Relaxed structures: Fm-3m HfO2(111) on P-3m1 Mg3Nb6O11(10-10)

4 cells of HfO2(111) on 1 of Mg3Nb6O11(10-10), with [1-21] along [1-210]; the film is strained by +4.5% and −2.2% in the plane and −0.9% along its normal. The learned potential PET-MAD placed the film on the substrate, for up to three pairs of terminations. DFT then relaxed up to 6 Å on each side of the interface, with the rest of the substrate held and the rest of the film rigid, and the same atoms of each slab alone.

The interface (28 Hf, 15 Mg, 30 Nb and 111 O atoms), relaxed in r2SCAN+rVV10:
184
Lattice="6.0312 0 0 0 7.4452 0 0 0 60.48" pbc="T T F"
O 4.824 3.696 7.22
O 3 5.991 8.14
Nb 5.971 2.555 8.207
Mg 3.034 0.416 8.346
O 0.068 6.155 8.295
O 1.443 1.285 8.944
Nb 4.674 4.863 8.872
O 4.641 1.26 9
Nb 1.466 4.984 9.06
O 3.043 3.733 9.791
Mg 0.011 0.005 9.86
Nb 1.42 2.619 10.6
Nb 4.659 2.612 10.614
O 4.619 6.17 10.622
O 1.441 6.153 10.687
Nb 6.011 4.863 11.438
O 0.022 1.3 11.452
O 3.03 1.413 11.534
Mg 3.067 6.892 11.606
O 1.503 3.713 12.428
O 4.513 3.724 12.421
Mg 0 0.567 13.31
O 0 6.053 13.31
Nb 3.016 2.581 13.438
O 3.016 6.161 13.42
O 1.603 1.284 14.236
O 4.428 1.284 14.236
Nb 1.618 4.864 14.245
Nb 4.413 4.864 14.245
Mg 3.016 0 15.051
O 0 3.723 15.051
Nb 1.618 2.581 15.858
Nb 4.413 2.581 15.858
O 1.603 6.161 15.867
O 4.428 6.161 15.867
O 3.016 1.284 16.682
Nb 3.016 4.864 16.665
O 0 1.393 16.792
Mg 0 6.878 16.792
O 1.508 3.723 17.663
O 4.523 3.723 17.663
Mg 3.016 0.567 18.534
O 3.016 6.053 18.534
O 0 6.161 18.644
Nb 0 2.581 18.661
O 1.413 1.284 19.459
O 4.619 1.284 19.459
Nb 1.398 4.864 19.468
Nb 4.634 4.864 19.468
Mg 0 0 20.275
O 3.016 3.723 20.275
Nb 1.398 2.581 21.081
Nb 4.634 2.581 21.081
O 1.413 6.161 21.09
O 4.619 6.161 21.09
O 0 1.284 21.906
Nb 0 4.864 21.888
O 3.016 1.393 22.016
Mg 3.016 6.878 22.016
O 1.508 3.723 22.886
O 4.523 3.723 22.886
Mg 0 0.567 23.757
O 0 6.053 23.757
Nb 3.016 2.581 23.884
O 3.016 6.161 23.867
O 1.603 1.284 24.682
O 4.428 1.284 24.682
Nb 1.618 4.864 24.691
Nb 4.413 4.864 24.691
Mg 3.016 0 25.498
O 0 3.723 25.498
Nb 1.618 2.581 26.305
Nb 4.413 2.581 26.305
O 1.603 6.161 26.313
O 4.428 6.161 26.313
O 3.016 1.284 27.129
Nb 3.016 4.864 27.112
O 0 1.393 27.239
Mg 0 6.878 27.239
O 1.514 3.713 28.118
O 4.53 3.711 28.104
Mg 3.007 0.578 28.965
O 3.001 6.049 28.99
Nb 0.012 2.567 29.126
O 0.004 6.147 29.081
O 1.427 1.284 29.945
O 4.6 1.291 29.903
Nb 1.387 4.846 29.932
Nb 4.631 4.855 29.891
Mg 6.011 0.012 30.72
O 2.996 3.719 30.726
O 1.365 6.174 31.539
O 4.605 6.166 31.475
Nb 1.371 2.593 31.61
Nb 4.633 2.608 31.557
Mg 2.997 6.875 32.23
O 5.995 1.311 32.3
Nb 5.978 4.849 32.354
O 3.167 1.337 32.718
O 4.462 3.826 33.227
O 1.238 3.635 33.43
O 2.932 6.589 34.215
O 5.562 5.938 34.341
Hf 3.869 1.139 34.592
Hf 3.946 4.77 35.033
O 5.841 1.129 35.057
O 3.163 2.905 35.146
Hf 1.103 6.725 35.214
Hf 1.078 2.846 35.297
O 2.162 0.96 35.829
O 1.819 4.877 35.875
O 5.378 3.649 36.116
O 3.979 5.692 36.924
O 0.945 6.843 37.276
O 4.173 1.182 37.459
O 1.31 2.887 37.457
Hf 2.164 1.072 37.983
Hf 2.155 4.939 38.007
Hf 5.276 2.941 38.08
Hf 5.091 6.844 38.195
O 3.368 3.422 38.674
O 0.084 4.923 38.714
O 0.158 1.185 38.858
O 3.021 6.758 38.879
O 2.231 1.227 40.261
O 5.246 3.089 40.261
O 2.231 4.95 40.261
O 5.246 6.811 40.261
Hf 0.201 1.228 40.976
Hf 3.216 3.09 40.976
Hf 0.201 4.951 40.976
Hf 3.216 6.812 40.976
O 4.204 1.227 41.691
O 1.188 3.089 41.691
O 4.204 4.95 41.691
O 1.188 6.811 41.691
O 0.22 1.227 43.143
O 3.236 3.089 43.143
O 0.22 4.95 43.143
O 3.236 6.811 43.143
Hf 4.221 1.228 43.858
Hf 1.206 3.09 43.858
Hf 4.221 4.951 43.858
Hf 1.206 6.812 43.858
O 2.193 1.227 44.573
O 5.209 3.089 44.573
O 2.193 4.95 44.573
O 5.209 6.811 44.573
O 4.241 1.227 46.025
O 1.226 3.089 46.025
O 4.241 4.95 46.025
O 1.226 6.811 46.025
Hf 2.211 1.228 46.74
Hf 5.227 3.09 46.74
Hf 2.211 4.951 46.74
Hf 5.227 6.812 46.74
O 0.183 1.227 47.455
O 3.199 3.089 47.455
O 0.183 4.95 47.455
O 3.199 6.811 47.455
O 2.294 1.226 48.918
O 5.31 3.087 48.918
O 2.294 4.949 48.918
O 5.31 6.81 48.918
Hf 0.281 1.227 49.634
Hf 3.296 3.088 49.634
Hf 0.281 4.95 49.634
Hf 3.296 6.811 49.634
O 4.288 1.226 50.364
O 1.272 3.087 50.364
O 4.288 4.948 50.364
O 1.272 6.81 50.364
O 0.378 1.225 51.76
O 3.394 3.087 51.76
O 0.378 4.948 51.76
O 3.394 6.809 51.76
Hf 4.33 1.22 52.477
Hf 1.315 3.081 52.477
Hf 4.33 4.942 52.477
Hf 1.315 6.804 52.477
O 2.401 1.229 53.268
O 5.417 3.09 53.268
O 2.401 4.952 53.268
O 5.417 6.813 53.268

The strained slab of Fm-3m HfO2(111) alone (28 Hf and 56 O atoms), relaxed in r2SCAN+rVV10:
84
Lattice="6.0312 0 0 0 7.4452 0 0 0 33.6" pbc="T T F"
O 2.802 3.409 7.314
O 5.819 4.614 7.316
O 0.091 1.242 7.517
O 3.108 6.776 7.518
Hf 0.985 3.204 8.157
Hf 4 4.816 8.158
Hf 4.231 0.999 8.362
Hf 1.215 7.019 8.361
O 2.196 1.279 8.944
O 5.212 6.742 8.947
O 4.829 2.968 9.016
O 1.813 5.051 9.017
O 1.08 3.039 10.31
O 4.097 4.979 10.31
O 4.174 1.075 10.455
O 1.161 6.945 10.455
Hf 2.106 1.288 11.129
Hf 5.15 3.049 11.096
Hf 2.136 4.973 11.098
Hf 5.122 6.735 11.13
O 3.112 3.102 11.793
O 0.097 4.918 11.793
O 0.114 1.275 11.873
O 3.132 6.743 11.873
O 2.213 1.218 13.295
O 5.229 3.079 13.295
O 2.213 4.94 13.295
O 5.229 6.802 13.295
Hf 0.183 1.219 14.01
Hf 3.198 3.08 14.01
Hf 0.183 4.942 14.01
Hf 3.198 6.803 14.01
O 4.186 1.218 14.724
O 1.17 3.079 14.724
O 4.186 4.94 14.724
O 1.17 6.802 14.724
O 0.203 1.218 16.177
O 3.218 3.079 16.177
O 0.203 4.94 16.177
O 3.218 6.802 16.177
Hf 4.204 1.219 16.892
Hf 1.188 3.08 16.892
Hf 4.204 4.942 16.892
Hf 1.188 6.803 16.892
O 2.175 1.218 17.606
O 5.191 3.079 17.606
O 2.175 4.94 17.606
O 5.191 6.802 17.606
O 4.223 1.218 19.059
O 1.208 3.079 19.059
O 4.223 4.94 19.059
O 1.208 6.802 19.059
Hf 2.193 1.219 19.774
Hf 5.209 3.08 19.774
Hf 2.193 4.942 19.774
Hf 5.209 6.803 19.774
O 0.165 1.218 20.488
O 3.181 3.079 20.488
O 0.165 4.94 20.488
O 3.181 6.802 20.488
O 2.276 1.217 21.951
O 5.292 3.078 21.951
O 2.276 4.939 21.951
O 5.292 6.8 21.951
Hf 0.263 1.218 22.668
Hf 3.278 3.079 22.668
Hf 0.263 4.94 22.668
Hf 3.278 6.801 22.668
O 4.27 1.216 23.397
O 1.254 3.078 23.397
O 4.27 4.939 23.397
O 1.254 6.8 23.397
O 0.36 1.216 24.794
O 3.376 3.077 24.794
O 0.36 4.938 24.794
O 3.376 6.8 24.794
Hf 4.312 1.21 25.51
Hf 1.297 3.072 25.51
Hf 4.312 4.933 25.51
Hf 1.297 6.794 25.51
O 2.383 1.219 26.301
O 5.399 3.081 26.301
O 2.383 4.942 26.301
O 5.399 6.803 26.301
